Relaxed structures: Fm-3m KBr(100) on Pmn21 Cu2MgSiSe4(010)

7 cells of KBr(100) on 3 of Cu2MgSiSe4(010), with [013] along [101]; the film is strained by +4.0% and −1.1% in the plane and −0.1% along its normal. The learned potential PET-MAD placed the film on the substrate, for up to three pairs of terminations. DFT then relaxed up to 6 Å on each side of the interface, with the rest of the substrate held and the rest of the film rigid, and the same atoms of each slab alone.

The interface (42 Br, 48 Cu, 42 K, 24 Mg, 96 Se and 24 Si atoms), relaxed in r2SCAN+rVV10:
276
Lattice="6.4949 7.916 0 -12.9898 7.916 0 0 0 57.6" pbc="T T F"
Se 0.754 1.826 6.663
Se -5.741 6.089 6.664
Se 0.754 6.089 6.664
Se -5.741 9.742 6.663
Se 0.754 9.742 6.663
Se -5.741 14.005 6.664
Cu -3.579 5.929 7.486
Cu 2.916 5.929 7.486
Cu -10.071 9.895 7.482
Cu -3.576 9.895 7.482
Cu 2.919 9.895 7.482
Cu -3.579 13.845 7.486
Se -8.787 7.912 7.631
Se -2.292 7.912 7.631
Se 4.203 7.913 7.631
Si -12.964 7.916 7.822
Si -6.469 7.916 7.822
Si 0.026 7.916 7.822
Mg -6.34 3.958 8.001
Mg 0.155 3.958 8.001
Mg -6.34 11.874 8.001
Se -2.479 3.956 8.107
Se -8.974 11.872 8.107
Se -2.479 11.872 8.107
Se -12.277 7.918 10.031
Se -5.783 7.918 10.031
Se 0.712 7.918 10.031
Mg -9.687 7.915 10.056
Mg -3.192 7.915 10.056
Mg 3.303 7.915 10.056
Si -3.2 3.958 10.28
Si -9.695 11.874 10.28
Si -3.2 11.874 10.28
Se -5.486 3.958 10.413
Se 1.009 3.958 10.413
Se -5.486 11.874 10.413
Cu -0.004 1.954 11.228
Cu -6.499 5.962 11.228
Cu -0.004 5.962 11.228
Cu -6.499 9.87 11.228
Cu -0.004 9.87 11.228
Cu -6.499 13.878 11.228
Se -2.39 2.12 11.365
Se -8.885 5.796 11.365
Se -2.39 5.796 11.365
Se 4.105 5.796 11.365
Se -8.885 10.036 11.365
Se -2.39 10.036 11.365
Se 0.858 1.838 13.499
Se -5.637 6.078 13.499
Se 0.857 6.078 13.499
Se -5.637 9.754 13.499
Se 0.858 9.754 13.499
Se -5.637 13.994 13.499
Cu -3.251 2.004 13.636
Cu -3.251 5.912 13.636
Cu 3.244 5.912 13.636
Cu -9.746 9.92 13.636
Cu -3.251 9.92 13.636
Cu -3.251 13.828 13.636
Se -8.732 7.916 14.487
Se -2.237 7.916 14.487
Se 4.258 7.916 14.487
Si -12.933 7.916 14.617
Si -6.438 7.916 14.617
Si 0.057 7.916 14.617
Mg -6.417 3.958 14.77
Se -2.503 3.958 14.825
Mg 0.078 3.958 14.77
Se -8.998 11.874 14.825
Mg -6.417 11.874 14.77
Se -2.503 11.874 14.825
Se -12.245 7.916 16.802
Se -5.75 7.916 16.802
Se 0.745 7.916 16.802
Mg -9.665 7.916 16.857
Mg -3.17 7.916 16.857
Mg 3.325 7.916 16.857
Si -3.191 3.958 17.01
Si -9.686 11.874 17.01
Si -3.191 11.874 17.01
Se -5.485 3.958 17.14
Se 1.01 3.958 17.14
Se -5.485 11.874 17.14
Cu -0.004 1.954 17.991
Cu -6.499 5.962 17.991
Cu -0.004 5.962 17.991
Cu -6.499 9.87 17.991
Cu -0.004 9.87 17.991
Cu -6.499 13.878 17.991
Se -2.39 2.12 18.128
Se -8.885 5.796 18.128
Se -2.39 5.796 18.128
Se 4.105 5.796 18.128
Se -8.885 10.036 18.128
Se -2.39 10.036 18.128
Se 0.858 1.838 20.262
Se -5.637 6.078 20.262
Se 0.857 6.078 20.262
Se -5.637 9.754 20.262
Se 0.858 9.754 20.262
Se -5.637 13.994 20.262
Cu -3.251 2.004 20.399
Cu -3.251 5.912 20.399
Cu 3.244 5.912 20.399
Cu -9.746 9.92 20.399
Cu -3.251 9.92 20.399
Cu -3.251 13.828 20.399
Se -8.732 7.916 21.25
Se -2.237 7.916 21.25
Se 4.258 7.916 21.25
Si -12.933 7.916 21.38
Si -6.438 7.916 21.38
Si 0.057 7.916 21.38
Mg -6.417 3.958 21.533
Mg 0.078 3.958 21.533
Mg -6.417 11.874 21.533
Se -2.503 3.958 21.588
Se -8.998 11.874 21.588
Se -2.503 11.874 21.588
Se -12.245 7.916 23.565
Mg -9.665 7.916 23.62
Se -5.75 7.916 23.565
Mg -3.17 7.916 23.62
Se 0.745 7.916 23.565
Mg 3.325 7.916 23.62
Si -3.191 3.958 23.773
Si -9.686 11.874 23.773
Si -3.191 11.874 23.773
Se -5.485 3.958 23.903
Se 1.01 3.958 23.903
Se -5.485 11.874 23.903
Cu -0.004 1.954 24.754
Cu -6.499 5.962 24.754
Cu -0.004 5.962 24.754
Cu -6.499 9.87 24.754
Cu -0.004 9.87 24.754
Cu -6.499 13.878 24.754
Se -2.39 2.12 24.891
Se -8.885 5.796 24.891
Se -2.39 5.796 24.891
Se 4.105 5.796 24.891
Se -8.885 10.036 24.891
Se -2.39 10.036 24.891
Se 0.852 1.875 27.029
Se -5.645 6.047 27.027
Se 0.854 6.071 27.043
Se -5.655 9.743 27.039
Se 0.859 9.773 27.023
Se -5.646 13.981 27.018
Cu -3.263 5.908 27.148
Cu -3.278 9.916 27.143
Cu -3.266 13.818 27.148
Cu -3.256 2.008 27.151
Cu 3.236 5.917 27.154
Cu -9.75 9.932 27.158
Se -2.217 7.919 27.922
Se -8.738 7.909 27.951
Se 4.262 7.921 27.977
Si -12.934 7.926 28.09
Si -6.452 7.883 28.132
Si 0.067 7.935 28.134
Se -2.519 3.963 28.31
Mg -6.438 11.864 28.341
Se -2.537 11.861 28.309
Mg -6.446 3.948 28.359
Mg 0.075 3.978 28.399
Se -9.037 11.885 28.353
Se -5.763 7.824 30.325
Se -12.193 7.924 30.274
Mg -9.575 7.884 30.349
Mg -3.171 7.959 30.266
Se 0.771 7.979 30.328
Mg 3.381 7.947 30.373
Si -3.218 3.985 30.494
Si -3.175 11.862 30.51
Si -9.658 11.886 30.565
Se -5.51 3.916 30.733
Se 1.014 3.976 30.849
Se -5.504 11.876 30.757
Cu -0.238 2.004 30.907
Cu -0.238 5.955 30.947
Cu -6.711 9.88 30.913
Cu -6.752 13.847 30.895
Se -2.428 2.176 31.649
Se -8.932 5.766 31.636
Cu -6.545 5.893 31.599
Se -2.474 5.851 31.578
Cu -0.096 9.86 31.589
Se -8.924 10.011 31.638
Se -2.474 10.022 31.632
Se 4.058 5.822 31.696
Br -5.803 6.159 34.019
Br 0.18 9.409 34.082
K -3.625 3.332 34.517
K -2.856 7.8 34.484
K -2.106 12.251 34.541
K 0.85 2.18 34.585
K 1.938 6.557 34.576
K -6.605 13.357 34.587
Br -10.414 7.281 34.662
Br 4.658 8.28 34.666
K -7.659 8.972 34.651
Br -4.845 10.52 34.682
Br -0.872 5.022 34.756
Br -9.392 11.733 34.884
Br -3.841 3.305 37.775
K -5.665 6.103 37.8
Br -2.872 7.786 37.762
K -0.063 9.449 37.791
Br -1.899 12.261 37.783
Br 0.827 2.134 37.889
K -0.982 4.945 37.905
Br 1.765 6.706 37.862
K -10.335 7.229 37.864
K 4.581 8.328 37.864
Br -7.504 8.849 37.881
K -4.756 10.615 37.876
Br -6.578 13.411 37.883
K -9.375 11.734 37.968
K 0.839 2.126 41.118
K -3.801 3.256 41.118
Br -1.017 4.953 41.118
Br -5.656 6.084 41.118
K 1.767 6.649 41.118
Br -10.295 7.215 41.118
K -2.873 7.78 41.118
Br 4.55 8.345 41.118
K -7.512 8.911 41.118
Br -0.089 9.476 41.118
Br -4.728 10.607 41.118
Br -9.367 11.738 41.118
K -1.945 12.303 41.118
K -6.584 13.434 41.118
Br 0.839 2.126 44.389
Br -3.801 3.256 44.389
K -1.017 4.953 44.389
K -5.656 6.084 44.389
Br 1.767 6.649 44.389
K -10.295 7.215 44.389
Br -2.873 7.78 44.389
K 4.55 8.345 44.389
Br -7.512 8.911 44.389
K -0.089 9.476 44.389
K -4.728 10.607 44.389
K -9.367 11.738 44.389
Br -1.945 12.303 44.389
Br -6.584 13.434 44.389
K 0.851 2.134 47.667
K -3.789 3.265 47.667
Br -1.02 4.953 47.656
Br -5.66 6.084 47.656
K 1.778 6.658 47.667
Br -10.299 7.215 47.656
K -2.861 7.788 47.667
Br 4.547 8.346 47.656
K -7.5 8.919 47.667
Br -0.093 9.477 47.656
Br -4.732 10.608 47.656
Br -9.371 11.739 47.656
K -1.933 12.312 47.667
K -6.572 13.443 47.667
Br 0.84 2.125 50.933
Br -3.799 3.256 50.933
K -1.016 4.953 50.914
K -5.655 6.084 50.914
Br 1.768 6.648 50.933
K -10.294 7.215 50.914
Br -2.872 7.779 50.933
K 4.551 8.346 50.914
Br -7.511 8.91 50.933
K -0.088 9.477 50.914
K -4.727 10.608 50.914
K -9.366 11.738 50.914
Br -1.944 12.303 50.933
Br -6.583 13.434 50.933

The strained slab of Fm-3m KBr(100) alone (42 Br and 42 K atoms), relaxed in r2SCAN+rVV10:
84
Lattice="6.4949 7.916 0 -12.9898 7.916 0 0 0 30.24" pbc="T T F"
Br -1.017 4.952 6.945
Br -5.652 6.095 6.94
Br -10.293 7.234 6.943
Br 4.549 8.35 6.943
Br -0.094 9.488 6.94
Br -4.728 10.632 6.941
K 0.834 2.132 6.979
K -3.808 3.264 6.973
K 1.77 6.649 6.976
K -2.873 7.788 6.976
K -7.512 8.925 6.98
Br -9.367 11.751 6.958
K -1.937 12.313 6.974
K -6.577 13.446 6.977
Br 0.839 2.13 10.228
Br -3.802 3.264 10.222
K -1.014 4.95 10.213
K -5.655 6.09 10.204
Br 1.765 6.657 10.226
K -10.293 7.22 10.209
Br -2.873 7.788 10.223
K 4.554 8.343 10.209
Br -7.509 8.914 10.227
K -0.084 9.472 10.203
K -4.726 10.614 10.211
K -9.365 11.74 10.218
Br -1.943 12.309 10.221
Br -6.581 13.438 10.226
K 0.837 2.126 13.486
K -3.802 3.257 13.486
Br -1.019 4.953 13.486
Br -5.658 6.084 13.486
K 1.765 6.649 13.486
Br -10.297 7.215 13.486
K -2.874 7.78 13.486
Br 4.548 8.345 13.486
K -7.513 8.911 13.486
Br -0.091 9.476 13.486
Br -4.73 10.607 13.486
Br -9.369 11.738 13.486
K -1.946 12.303 13.486
K -6.586 13.434 13.486
Br 0.837 2.126 16.757
Br -3.802 3.257 16.757
K -1.019 4.953 16.757
K -5.658 6.084 16.757
Br 1.765 6.649 16.757
K -10.297 7.215 16.757
Br -2.874 7.78 16.757
K 4.548 8.345 16.757
Br -7.513 8.911 16.757
K -0.091 9.476 16.757
K -4.73 10.607 16.757
K -9.369 11.738 16.757
Br -1.946 12.303 16.757
Br -6.586 13.434 16.757
K 0.849 2.134 20.035
K -3.79 3.265 20.035
Br -1.022 4.954 20.023
Br -5.661 6.085 20.023
K 1.777 6.658 20.035
Br -10.301 7.215 20.023
K -2.863 7.789 20.035
Br 4.545 8.346 20.023
K -7.502 8.919 20.035
Br -0.094 9.477 20.023
Br -4.733 10.608 20.023
Br -9.373 11.739 20.023
K -1.935 12.312 20.035
K -6.574 13.443 20.035
Br 0.838 2.125 23.3
Br -3.801 3.256 23.3
K -1.017 4.954 23.282
K -5.656 6.084 23.282
Br 1.766 6.648 23.3
K -10.296 7.215 23.282
Br -2.873 7.779 23.3
K 4.55 8.346 23.282
Br -7.512 8.91 23.3
K -0.089 9.477 23.282
K -4.729 10.608 23.282
K -9.368 11.739 23.282
Br -1.945 12.303 23.3
Br -6.585 13.434 23.3
